Relaxed point defects in Sc2O2Se (P-3m1)

Each is one defect in a periodic cell, named by the atoms that it adds and removes. Nearby atoms may have rearranged, and its site needn't be the most stable one. Unless it was free, the lattice is the bulk crystal's, which may come from another functional.

Sc in place of one Se atom (O24Sc25Se11, charge +3, atomic moments summing to 1.4 μB), loosely relaxed in r2SCAN:
60
Lattice="7.1594 0 -6.4506 -3.5797 6.2002 -6.4506 3.5797 6.2002 6.4506" pbc="T T T"
O 5.351 5.093 -8.847
O 3.608 8.31 -8.838
O 1.751 5.164 -8.682
Sc 5.348 7.173 -8.386
Sc 1.814 7.3 -8.263
Sc 3.567 4.182 -8.218
Se 5.306 9.169 -6.461
Sc 6.564 11.397 -6.477
Se 5.429 3.069 -6.416
Se -0.079 6.171 -6.445
Se 3.594 6.191 -6.426
Sc -0.014 8.165 -4.666
Sc 7.119 8.3 -4.592
Sc 3.623 2.119 -4.518
Sc 7.179 2.128 -4.487
Sc 1.829 5.139 -4.541
Sc -1.691 5.156 -4.467
Sc 5.426 5.188 -4.515
Sc 3.547 8.24 -4.51
O 7.047 10.639 -4.333
Sc 5.155 11.445 -4.2
O -1.869 7.175 -4.078
O 1.805 7.187 -4.067
O 5.406 1.066 -3.966
O 0.038 4.088 -4.01
O 3.64 4.159 -4.02
O 7.303 4.219 -3.959
O 5.38 7.252 -4.024
O 3.488 10.309 -3.957
O -0.016 8.123 -2.521
O 7.149 8.43 -2.488
O 0.018 2.017 -2.406
O 3.6 2.088 -2.391
O 1.811 5.138 -2.401
O 5.437 5.197 -2.379
O 3.553 8.242 -2.38
O 1.726 11.39 -2.419
Sc 0.119 10.127 -2.239
O 9.272 5.262 -2.134
Sc 8.926 7.378 -2
Sc 1.834 1.054 -1.937
Sc 0.035 4.104 -1.873
Sc 3.614 4.147 -1.885
Sc 7.205 4.156 -1.86
Sc 1.786 7.163 -1.929
Sc 5.373 7.265 -1.921
Sc 3.523 10.294 -1.816
Se 1.765 3.043 -0.01
Se 5.392 3.129 -0.002
Se 0.016 6.203 -0.008
Se 3.615 6.24 -0.009
Se 7.381 6.204 0.016
Se 5.372 9.272 0.026
Se 1.649 9.43 -0.017
Sc 1.826 5.204 1.785
Sc 5.361 5.196 1.865
Sc 3.617 8.25 1.911
O 3.57 4.079 2.242
O 1.752 7.243 2.377
O 5.427 7.243 2.394

Sc in place of one Se atom (O24Sc25Se11, charge +5), loosely relaxed in r2SCAN:
60
Lattice="7.1594 0 -6.4506 -3.5797 6.2002 -6.4506 3.5797 6.2002 6.4506" pbc="T T T"
O 3.516 5.761 -11.395
O 5.292 5.013 -8.955
O 1.963 5.002 -8.771
O 3.695 8.213 -8.764
Sc 5.419 7.086 -8.376
Sc 1.835 7.25 -8.231
Sc 3.665 4.113 -8.039
Se 5.549 2.775 -6.461
Se 0.015 6.147 -6.53
Se 3.673 6.208 -6.407
Se 1.885 9.285 -6.441
Se 5.489 9.548 -6.276
Sc 7.114 8.04 -4.818
Sc -1.647 5.229 -4.59
Sc 0.091 8.207 -4.591
Sc 3.599 2.071 -4.45
Sc 1.863 5.134 -4.545
Sc 5.428 5.072 -4.522
Sc 3.582 8.246 -4.499
Sc 7.239 1.936 -4.361
Sc 5.137 11.46 -4.222
O 0.083 4.098 -4.089
O 3.65 4.111 -4.05
O 1.862 7.201 -4.053
O 5.391 7.152 -4.096
O 7.243 4.053 -3.998
O -1.651 7.207 -4.032
O 5.301 1.054 -3.873
O 3.315 10.518 -3.732
O 7.139 8.541 -2.723
O -0.074 2.027 -2.493
O 3.609 2.117 -2.351
O 1.827 5.116 -2.422
O 5.444 5.152 -2.407
O 0.036 8.131 -2.413
O 3.655 8.232 -2.407
O 9.007 5.233 -2.312
Sc 8.771 7.419 -2.304
Sc -0.021 10.116 -2.051
Sc 0.03 4.071 -1.986
Sc 5.398 7.209 -1.994
Sc 1.812 1.154 -1.933
Sc 3.619 4.133 -1.897
Sc 7.189 4.122 -1.899
Sc 1.833 7.156 -1.918
Sc 3.756 10.187 -1.698
O 0.776 11.895 -1.46
Sc 10.004 6 -0.268
Se 0.004 6.042 -0.074
Se 3.602 6.181 -0.05
Se 1.767 2.968 0.028
Se 7.274 6.236 -0.049
Se 5.462 9.184 0.05
Se 1.775 9.333 -0.008
Sc 5.339 5.184 1.668
Sc 3.62 8.226 1.836
Sc 1.829 5.064 1.856
O 1.751 7.146 2.205
O 3.692 4.108 2.403
O 5.41 7.109 2.453

Sc in place of one Se atom (O24Sc25Se11, charge -1, atomic moments summing to 1.6 μB), loosely relaxed in r2SCAN:
60
Lattice="7.1594 0 -6.4506 -3.5797 6.2002 -6.4506 3.5797 6.2002 6.4506" pbc="T T T"
O 5.361 5.14 -8.807
O 1.763 5.174 -8.763
O 3.506 8.232 -8.832
Sc 5.334 7.289 -8.397
Sc 3.564 4.154 -8.293
Sc 1.757 7.26 -8.316
Se -0.098 6.204 -6.461
Se 5.423 9.354 -6.452
Se 1.776 3.115 -6.434
Se 5.407 3.109 -6.429
Se 3.591 6.234 -6.445
Sc 1.82 5.179 -4.556
Sc -0.079 8.194 -4.634
Sc 3.622 2.097 -4.542
Sc 7.223 2.07 -4.5
Sc 5.384 5.209 -4.535
Sc 3.565 8.301 -4.538
Sc 7.138 8.274 -4.535
Sc -1.829 5.155 -4.449
Sc 5.363 11.41 -4.397
O -1.851 7.127 -4.07
O 1.88 7.199 -4.082
O 5.344 1.055 -3.991
O 0.02 4.175 -4.04
O 3.607 4.157 -4.046
O 7.127 4.247 -4.016
O 5.35 7.282 -4.037
O 7.13 10.309 -3.957
O 3.514 10.374 -3.964
O 0.016 2.162 -2.453
O 0.085 7.92 -2.51
O 3.579 2.128 -2.403
O 1.836 5.145 -2.409
O 5.376 5.224 -2.396
O 3.579 8.298 -2.383
O 7.111 8.296 -2.396
O 9.247 5.343 -2.275
Sc -0.097 9.911 -2.259
O 1.578 11.443 -2.301
Sc 8.953 7.419 -1.982
Sc 1.783 1.142 -1.944
Sc 7.306 4.091 -1.937
Sc 0.012 4.196 -1.889
Sc 3.638 4.157 -1.893
Sc 1.862 7.159 -1.917
Sc 5.372 7.244 -1.899
Sc 3.51 10.372 -1.858
Sc -0.235 11.672 -0.461
Se 1.766 3.092 0.001
Se 5.425 3.133 -0.028
Se 0.031 6.218 0.028
Se 3.614 6.233 0.02
Se 7.33 6.22 -0.012
Se 1.689 9.407 -0.026
Sc 5.383 5.222 1.926
Sc 3.581 8.315 1.889
Sc 1.832 5.078 1.958
O 3.726 4.073 2.222
O 1.781 7.3 2.382
O 5.391 7.291 2.391

Sc in place of one Se atom (O24Sc25Se11, charge -3), relaxed in r2SCAN:
60
Lattice="7.1594 0 -6.4506 -3.5797 6.2002 -6.4506 3.5797 6.2002 6.4506" pbc="T T T"
O 5.345 5.119 -8.809
O 1.775 5.217 -8.801
O 3.64 8.261 -8.807
Sc 3.518 4.207 -8.321
Sc 5.342 7.133 -8.333
Sc 1.894 7.258 -8.321
Se 5.446 3.015 -6.475
Se -0.107 6.182 -6.476
Se 5.403 9.414 -6.472
Se 1.758 3.102 -6.409
Se 3.583 6.208 -6.43
Se 7.173 6.168 -6.411
Se 1.816 9.332 -6.407
Sc 3.634 2.167 -4.585
Sc 0.071 8.169 -4.587
Sc 7.042 8.267 -4.596
Sc 7.214 1.992 -4.483
Sc 1.78 5.038 -4.478
Sc -1.879 5.156 -4.493
Sc 5.487 5.224 -4.467
Sc 3.478 8.338 -4.472
Sc 5.41 11.45 -4.474
O 3.668 4.225 -4.076
O 1.842 7.107 -4.078
O 5.249 7.263 -4.075
O 5.419 1.062 -4.019
O -0.09 4.093 -4.003
O 7.249 4.068 -3.997
O -1.786 7.178 -4.029
O 3.594 10.445 -3.998
O 7.12 10.361 -4.024
O 6.948 8.44 -2.457
O 3.835 2.16 -2.445
O 5.333 5.132 -2.355
O 1.773 5.222 -2.361
O -0.037 7.992 -2.449
O 3.641 8.253 -2.356
O -0.027 1.692 -2.231
O 9.288 5.322 -2.23
O 1.467 11.591 -2.21
Sc 2.075 1.261 -2.124
Sc 8.616 7.382 -2.142
Sc 0.043 9.966 -2.128
Sc 0.1 4.003 -1.904
Sc 3.519 4.144 -1.926
Sc 7.231 4.289 -1.898
Sc 5.398 7.179 -1.916
Sc 1.835 7.282 -1.924
Sc 3.409 10.309 -1.908
Se 1.78 2.983 -0.028
Se 7.292 6.243 -0.025
Se 1.702 9.362 -0.025
Se 3.59 6.19 0.068
Sc 5.295 5.048 2.009
Sc 1.726 5.278 1.999
Sc 3.717 8.262 2.003
O 3.4 4.012 2.326
O 5.564 7.134 2.329
O 1.77 7.434 2.316
Sc 3.56 6.199 5.616

Sc in place of one Se atom (O24Sc25Se11, charge +2, atomic moments summing to 2.1 μB), relaxed in r2SCAN:
60
Lattice="7.1594 0 -6.4506 -3.5797 6.2002 -6.4506 3.5797 6.2002 6.4506" pbc="T T T"
O 5.359 5.122 -8.817
O 3.602 8.295 -8.825
O 1.738 5.164 -8.69
Sc 5.363 7.202 -8.351
Sc 3.571 4.166 -8.274
Sc 1.797 7.289 -8.271
Se 5.343 9.238 -6.456
Sc 6.618 11.505 -6.46
Se 5.432 3.05 -6.418
Se -0.097 6.184 -6.449
Se 3.6 6.2 -6.428
Sc 0.003 8.186 -4.647
Sc 7.127 8.303 -4.571
Sc 3.613 2.101 -4.518
Sc 7.185 2.083 -4.476
Sc 1.821 5.141 -4.544
Sc 5.417 5.177 -4.521
Sc 3.561 8.239 -4.519
Sc -1.742 5.193 -4.445
O 7.063 10.522 -4.185
Sc 5.187 11.397 -4.228
O 1.811 7.19 -4.067
O 5.39 1.048 -3.959
O 0.029 4.123 -4.026
O 3.63 4.149 -4.026
O 7.261 4.19 -3.983
O -1.82 7.215 -4.03
O 5.379 7.245 -4.028
O 3.498 10.294 -3.965
O 0.011 8.146 -2.498
O 7.152 8.38 -2.462
O 0.02 2.066 -2.445
O 3.583 2.085 -2.395
O 1.816 5.146 -2.402
O 5.426 5.191 -2.383
O 3.566 8.241 -2.38
O 1.738 11.381 -2.439
O 9.164 5.215 -2.272
Sc 0.08 10.153 -2.206
Sc 1.792 1.048 -1.954
Sc 8.965 7.339 -2.016
Sc 0.031 4.123 -1.885
Sc 3.609 4.136 -1.89
Sc 7.209 4.153 -1.881
Sc 1.797 7.176 -1.924
Sc 5.385 7.253 -1.918
Sc 3.521 10.296 -1.825
Se 1.76 3.041 -0.007
Se 5.403 3.123 -0.004
Se 0.015 6.207 0.001
Se 3.617 6.23 -0.009
Se 7.38 6.202 0.023
Se 5.376 9.276 0.016
Se 1.657 9.444 -0.021
Sc 1.817 5.19 1.84
Sc 5.373 5.19 1.862
Sc 3.608 8.283 1.886
O 3.586 4.082 2.255
O 5.405 7.242 2.377
O 1.772 7.255 2.353

Sc in place of one Se atom (O24Sc25Se11, charge +4, atomic moments summing to 0.8 μB), loosely relaxed in r2SCAN:
60
Lattice="7.1594 0 -6.4506 -3.5797 6.2002 -6.4506 3.5797 6.2002 6.4506" pbc="T T T"
O 3.509 5.838 -11.401
O 5.272 5.032 -8.958
O 1.955 5.032 -8.776
O 3.684 8.195 -8.791
Sc 5.414 7.095 -8.372
Sc 1.819 7.26 -8.234
Sc 3.66 4.109 -8.028
Se 0.013 6.159 -6.523
Se 5.505 2.887 -6.43
Se 3.665 6.227 -6.4
Se 1.885 9.288 -6.446
Se 5.504 9.494 -6.26
Sc 7.137 8.013 -4.761
Sc -1.682 5.259 -4.592
Sc 0.099 8.196 -4.615
Sc 3.589 2.084 -4.458
Sc 1.854 5.137 -4.543
Sc 5.424 5.061 -4.532
Sc 3.592 8.253 -4.494
Sc 7.218 1.886 -4.407
Sc 5.168 11.493 -4.248
O 0.06 4.134 -4.084
O 5.391 7.14 -4.08
O 7.227 4.046 -4.005
O 3.631 4.122 -4.037
O -1.639 7.224 -4.029
O 1.869 7.2 -4.048
O 5.271 1.075 -3.861
O 3.338 10.5 -3.753
O 7.118 8.551 -2.698
O -0.035 2.089 -2.497
O 1.825 5.125 -2.419
O 5.439 5.144 -2.405
O 0.053 8.098 -2.422
O 3.659 8.236 -2.398
O 3.581 2.128 -2.348
O 9.025 5.119 -2.321
Sc 8.82 7.438 -2.185
Sc 0.007 10.072 -2.1
Sc 0.024 4.104 -1.976
Sc 5.416 7.211 -1.986
Sc 1.78 1.156 -1.932
Sc 3.617 4.136 -1.89
Sc 7.187 4.103 -1.921
Sc 1.842 7.148 -1.909
Sc 3.756 10.197 -1.712
O 0.849 11.826 -1.573
Sc 9.998 5.857 -0.378
Se 0.009 6.066 -0.059
Se 7.286 6.234 -0.051
Se 1.755 2.987 0.038
Se 3.601 6.185 -0.043
Se 1.76 9.333 0.021
Se 5.443 9.184 0.062
Sc 5.361 5.194 1.668
Sc 1.825 5.061 1.894
Sc 3.604 8.241 1.85
O 1.774 7.126 2.261
O 3.714 4.082 2.368
O 5.408 7.117 2.448

Sc in place of one Se atom (O24Sc25Se11, charge -2, atomic moments summing to 0.9 μB), loosely relaxed in r2SCAN:
60
Lattice="7.1594 0 -6.4506 -3.5797 6.2002 -6.4506 3.5797 6.2002 6.4506" pbc="T T T"
O 5.375 5.259 -8.811
O 3.517 8.243 -8.839
O 1.763 5.181 -8.716
Sc 3.667 4.145 -8.388
Sc 5.374 7.32 -8.441
Sc 1.769 7.296 -8.279
Se 5.397 3.1 -6.45
Se 3.597 6.216 -6.457
Se 5.367 9.227 -6.487
Sc 6.596 11.487 -6.52
Se 1.786 3.092 -6.434
Se -0.08 6.196 -6.444
Sc -0.089 8.226 -4.619
Sc 3.569 2.113 -4.506
Sc 7.244 2.102 -4.494
Sc 1.861 5.173 -4.549
Sc 5.398 5.224 -4.537
Sc 3.559 8.25 -4.534
Sc 7.245 8.351 -4.528
Sc -1.702 5.072 -4.427
O 7.008 10.595 -4.276
Sc 5.177 11.483 -4.25
O -1.83 7.123 -4.107
O 1.841 7.199 -4.082
O 5.344 7.267 -4.051
O 5.325 1.106 -3.957
O 3.638 4.15 -4.033
O 0.127 4.19 -4.032
O 7.129 4.245 -4.031
O 3.533 10.3 -3.987
O 0.105 8.067 -2.499
O 0.086 2.059 -2.416
O 3.555 2.117 -2.375
O 1.848 5.148 -2.399
O 5.408 5.205 -2.389
O 3.558 8.273 -2.382
O 7.028 8.318 -2.433
O 1.767 11.37 -2.424
O 9.228 5.329 -2.201
Sc -0.013 10.082 -2.245
Sc 7.312 4.105 -1.954
Sc 8.951 7.477 -2.04
Sc 1.781 1.031 -1.916
Sc -0.04 4.124 -1.918
Sc 3.628 4.157 -1.886
Sc 1.829 7.155 -1.917
Sc 5.348 7.243 -1.932
Sc 3.534 10.321 -1.844
Se 1.765 3.078 0
Se 5.425 3.135 -0.024
Se 0.028 6.216 -0.004
Se 3.621 6.235 0.002
Se 7.377 6.213 0.008
Se 1.68 9.439 -0.036
Sc 1.828 5.065 1.927
Sc 5.409 5.225 1.888
Sc 3.489 8.337 1.926
O 3.724 4.129 2.224
O 1.775 7.142 2.354
O 5.394 7.258 2.386

Sc in place of one Se atom (O24Sc25Se11, charge -4, atomic moments summing to 2.3 μB), relaxed in r2SCAN:
60
Lattice="7.1594 0 -6.4506 -3.5797 6.2002 -6.4506 3.5797 6.2002 6.4506" pbc="T T T"
O 5.352 5.145 -8.814
O 1.789 5.214 -8.772
O 3.626 8.292 -8.811
Sc 3.545 4.2 -8.307
Sc 5.342 7.156 -8.344
Sc 1.879 7.256 -8.307
Se 5.422 3.055 -6.469
Se -0.086 6.193 -6.459
Se 5.453 9.455 -6.468
Se 1.77 3.104 -6.406
Se 3.59 6.233 -6.431
Se 7.171 6.182 -6.423
Se 1.828 9.336 -6.418
Sc 0.113 8.205 -4.551
Sc 7.08 8.253 -4.575
Sc 7.19 1.991 -4.511
Sc 3.582 2.18 -4.542
Sc 1.771 5.01 -4.46
Sc -1.884 5.186 -4.5
Sc 5.469 5.231 -4.503
Sc 3.462 8.354 -4.457
Sc 5.42 11.447 -4.428
O 3.684 4.245 -4.071
O 1.857 7.087 -4.075
O 5.264 7.271 -4.072
O 5.405 1.068 -3.998
O -0.125 4.093 -4.01
O 7.233 4.091 -4.028
O -1.801 7.207 -4.031
O 7.139 10.356 -4.002
O 3.621 10.461 -4.001
O 3.807 2.132 -2.409
O 5.36 5.136 -2.372
O 9.148 5.257 -2.358
O -0.05 7.994 -2.432
O 6.973 8.435 -2.434
O -0.032 1.698 -2.264
O 1.762 5.24 -2.348
O 3.669 8.258 -2.348
O 1.509 11.574 -2.239
Sc 2 1.243 -2.09
Sc 8.669 7.33 -2.122
Sc 0.108 10.013 -2.126
Sc 0.115 3.998 -1.924
Sc 3.5 4.134 -1.939
Sc 7.229 4.24 -1.928
Sc 5.4 7.191 -1.926
Sc 1.836 7.307 -1.936
Sc 3.402 10.316 -1.91
Se 1.782 3.011 -0.025
Se 3.613 6.19 0.035
Se 7.328 6.231 -0.038
Se 1.742 9.345 -0.019
Sc 1.742 5.254 1.932
Sc 5.308 5.034 2.003
Sc 3.736 8.262 1.995
O 3.409 4.057 2.292
O 5.552 7.104 2.329
O 1.799 7.394 2.294
Sc 3.358 6.046 5.769

One Se vacancy (O48Sc48Se23, charge +2), relaxed in r2SCAN:
119
Lattice="0 -12.4005 0 -10.7391 -6.2002 0 0 0 -12.9012" pbc="T T T"
Se -3.485 -12.399 -12.9
Sc -8.948 -13.413 -10.992
Sc -5.387 -13.445 -10.991
Sc -7.14 -10.345 -10.991
Sc -3.562 -10.343 -11.004
Sc -5.351 -7.244 -10.991
Sc -1.789 -7.214 -10.991
Sc -7.174 -4.143 -11.005
Sc -3.597 -4.145 -10.991
Sc 0 -4.116 -11.005
Sc 0.001 -10.247 -10.901
Sc -8.874 -7.278 -10.9
Sc -1.865 -1.078 -10.901
O -7.178 -14.478 -10.496
O -5.35 -11.378 -10.496
O -1.695 -11.422 -10.525
O -8.949 -11.346 -10.496
O -7.13 -8.284 -10.465
O -3.561 -8.278 -10.496
O 0.001 -8.234 -10.465
O -9.044 -5.222 -10.526
O -5.387 -5.178 -10.496
O -1.79 -5.146 -10.496
O -3.608 -2.083 -10.465
O 0 -1.958 -10.526
O -8.947 -13.413 -8.863
O -5.389 -13.441 -8.863
O -3.54 -10.356 -8.883
O -7.143 -10.346 -8.863
O -5.351 -7.241 -8.863
O -1.793 -7.213 -8.863
O -7.199 -4.155 -8.884
O -3.597 -4.146 -8.863
O 0 -4.088 -8.884
O -1.82 -13.45 -8.825
O 0.001 -10.299 -8.825
O -8.92 -7.251 -8.825
Sc -7.176 -14.466 -8.353
Sc -8.942 -11.352 -8.353
Sc -5.362 -11.38 -8.353
Sc -3.564 -8.267 -8.353
Sc -5.379 -5.18 -8.353
Sc -1.798 -5.152 -8.353
Sc -3.612 -14.485 -8.317
Sc -1.782 -11.37 -8.335
Sc -7.128 -8.285 -8.317
Sc -0.001 -8.23 -8.317
Sc -8.957 -5.171 -8.336
Sc -0.001 -2.057 -8.335
Se -7.159 -12.4 -6.451
Se -5.37 -9.3 -6.45
Se -7.159 -6.201 -6.45
Se 0 -6.2 -6.45
Se -5.37 -3.1 -6.45
Se 0 0 -6.45
Se -8.948 -15.5 -6.45
Se -3.581 -12.4 -6.45
Se -8.949 -9.301 -6.45
Se -1.79 -9.299 -6.45
Se -3.58 -6.2 -6.45
Se -1.791 -3.101 -6.45
Sc -10.738 -16.543 -4.565
Sc -3.611 -10.316 -4.583
Sc -8.957 -7.23 -4.565
Sc 0 -4.17 -4.583
Sc -7.127 -4.115 -4.583
Sc -1.782 -1.029 -4.565
Sc -8.941 -13.448 -4.548
Sc -5.36 -13.42 -4.548
Sc -7.175 -10.333 -4.548
Sc -5.377 -7.22 -4.548
Sc -1.797 -7.248 -4.548
Sc -3.563 -4.134 -4.548
O -1.819 -11.349 -4.075
O -8.919 -5.15 -4.075
O -0.001 -2.101 -4.075
O -7.143 -14.455 -4.038
O -8.947 -11.387 -4.038
O -5.389 -11.359 -4.038
O -3.596 -8.254 -4.038
O 0 -8.312 -4.017
O -7.199 -8.244 -4.017
O -5.35 -5.159 -4.038
O -1.793 -5.187 -4.038
O -3.54 -2.044 -4.017
O -8.949 -13.454 -2.405
O -5.352 -13.422 -2.405
O -1.696 -13.378 -2.375
O -0.001 -10.442 -2.375
O -7.179 -10.323 -2.405
O -3.609 -10.316 -2.436
O -1.791 -7.254 -2.405
O -9.045 -7.178 -2.376
O -5.389 -7.222 -2.405
O -0.001 -4.166 -2.435
O -7.131 -4.116 -2.435
O -3.561 -4.122 -2.405
Sc -8.875 -17.522 -2
Sc -1.866 -11.323 -2
Sc -0.001 -2.153 -2
Sc -7.142 -14.455 -1.91
Sc -3.565 -14.457 -1.896
Sc -8.95 -11.387 -1.91
Sc -5.388 -11.356 -1.91
Sc -7.177 -8.257 -1.897
Sc -3.599 -8.255 -1.909
Sc 0 -8.283 -1.896
Sc -5.352 -5.155 -1.909
Sc -1.791 -5.187 -1.909
Se -8.996 -15.583 0.001
Se -7.159 -12.399 0
Se -1.741 -9.382 0
Se -5.371 -9.3 0
Se -8.998 -9.219 0.001
Se -7.254 -6.201 0
Se -3.58 -6.2 0.001
Se 0 -6.2 0
Se -5.37 -3.1 0
Se -1.744 -3.017 0

One O vacancy (O47Sc48Se24, charge +2), relaxed in r2SCAN:
119
Lattice="0 -12.4005 0 -10.7391 -6.2002 0 0 0 -12.9012" pbc="T T T"
Se -3.556 -12.383 -12.873
Se -7.185 -6.184 -12.874
Se -0.002 -6.226 -12.873
Sc -0.001 -10.331 -11.239
Sc -7.163 -16.532 -10.989
Sc -8.95 -13.435 -10.988
Sc -5.38 -13.441 -11.018
Sc -7.16 -10.332 -11.037
Sc -3.577 -10.331 -10.989
Sc -8.955 -7.23 -10.989
Sc -5.358 -7.24 -11.018
Sc -1.79 -7.234 -10.989
Sc -3.58 -4.131 -11.036
Sc -0.001 -4.117 -11.018
Sc -1.786 -1.03 -10.989
O -7.192 -14.485 -10.486
O -3.596 -14.468 -10.512
O -5.382 -11.38 -10.513
O -8.956 -11.348 -10.512
O -7.144 -8.267 -10.512
O -3.547 -8.284 -10.485
O -5.358 -5.179 -10.512
O -1.785 -5.147 -10.512
O -0.001 -2.027 -10.485
O -9.107 -17.474 -10.344
O -1.634 -11.273 -10.343
O -0.001 -8.446 -10.342
O -8.947 -13.354 -8.874
O -5.393 -13.444 -8.878
O -3.651 -10.368 -8.875
O -7.161 -10.33 -8.885
O -8.886 -7.271 -8.874
O -5.349 -7.245 -8.877
O -1.795 -7.152 -8.875
O -7.091 -4.166 -8.874
O -3.581 -4.13 -8.884
O -0.001 -4.105 -8.877
O -1.855 -1.071 -8.874
Sc -7.166 -14.466 -8.36
Sc -5.427 -11.385 -8.376
Sc -8.941 -11.307 -8.375
Sc -7.118 -8.299 -8.375
Sc -3.577 -8.268 -8.36
Sc -5.316 -5.185 -8.375
Sc -1.8 -5.106 -8.375
Sc -3.624 -2.098 -8.374
Sc 0 -2.056 -8.359
Sc -2.014 -11.49 -8.278
Sc -0.002 -8.008 -8.278
Sc -8.728 -5.289 -8.277
Se -9.014 -15.535 -6.612
Se -0.001 -12.322 -6.613
Se -1.725 -9.334 -6.614
Se -7.184 -12.408 -6.451
Se -5.352 -9.312 -6.452
Se -3.557 -6.208 -6.452
Se -5.389 -3.113 -6.451
Se -1.794 -3.072 -6.451
Se -3.642 -12.432 -6.438
Se -8.945 -9.274 -6.45
Se -7.1 -6.231 -6.438
Se 0 -6.128 -6.438
Sc -8.957 -13.41 -4.554
Sc -1.813 -13.437 -4.554
Sc -7.158 -10.333 -4.553
Sc -3.597 -10.345 -4.553
Sc 0 -10.335 -4.564
Sc -8.927 -7.238 -4.554
Sc -1.782 -7.21 -4.553
Sc -7.143 -4.146 -4.554
Sc -3.581 -4.132 -4.554
Sc -5.396 -13.448 -4.545
Sc -5.344 -7.248 -4.545
Sc 0 -4.098 -4.545
O -8.959 -17.56 -4.09
O -7.2 -14.487 -4.067
O -1.782 -11.358 -4.09
O -3.54 -8.286 -4.066
O 0 -8.278 -4.09
O -0.001 -2.017 -4.067
O -3.589 -14.463 -4.04
O -8.956 -11.359 -4.041
O -5.371 -11.373 -4.04
O -7.152 -8.263 -4.04
O -5.369 -5.174 -4.04
O -1.783 -5.159 -4.041
O -8.967 -13.428 -2.431
O -5.387 -13.44 -2.418
O -1.802 -13.42 -2.43
O -7.161 -10.332 -2.418
O -3.576 -10.345 -2.43
O -0.001 -10.333 -2.438
O -8.939 -7.22 -2.43
O -5.355 -7.24 -2.419
O -1.775 -7.228 -2.43
O -7.166 -4.144 -2.43
O -3.58 -4.132 -2.418
O -0.001 -4.112 -2.418
Sc -8.949 -17.565 -1.932
Sc -7.169 -14.468 -1.92
Sc -3.587 -14.47 -1.904
Sc -8.95 -11.358 -1.905
Sc -5.377 -11.366 -1.904
Sc -1.792 -11.365 -1.932
Sc -7.155 -8.269 -1.904
Sc -3.573 -8.267 -1.92
Sc -0.001 -8.265 -1.932
Sc -5.365 -5.166 -1.904
Sc -1.792 -5.157 -1.905
Sc -0.001 -2.054 -1.92
Se -8.929 -15.486 -0.028
Se -5.387 -15.503 -0.013
Se -7.173 -12.412 -0.012
Se -8.955 -9.282 -0.012
Se -5.353 -9.301 -0.012
Se -1.813 -9.286 -0.029
Se -3.567 -6.212 -0.012
Se -1.785 -3.082 -0.013
Se -0.002 -0.023 -0.029
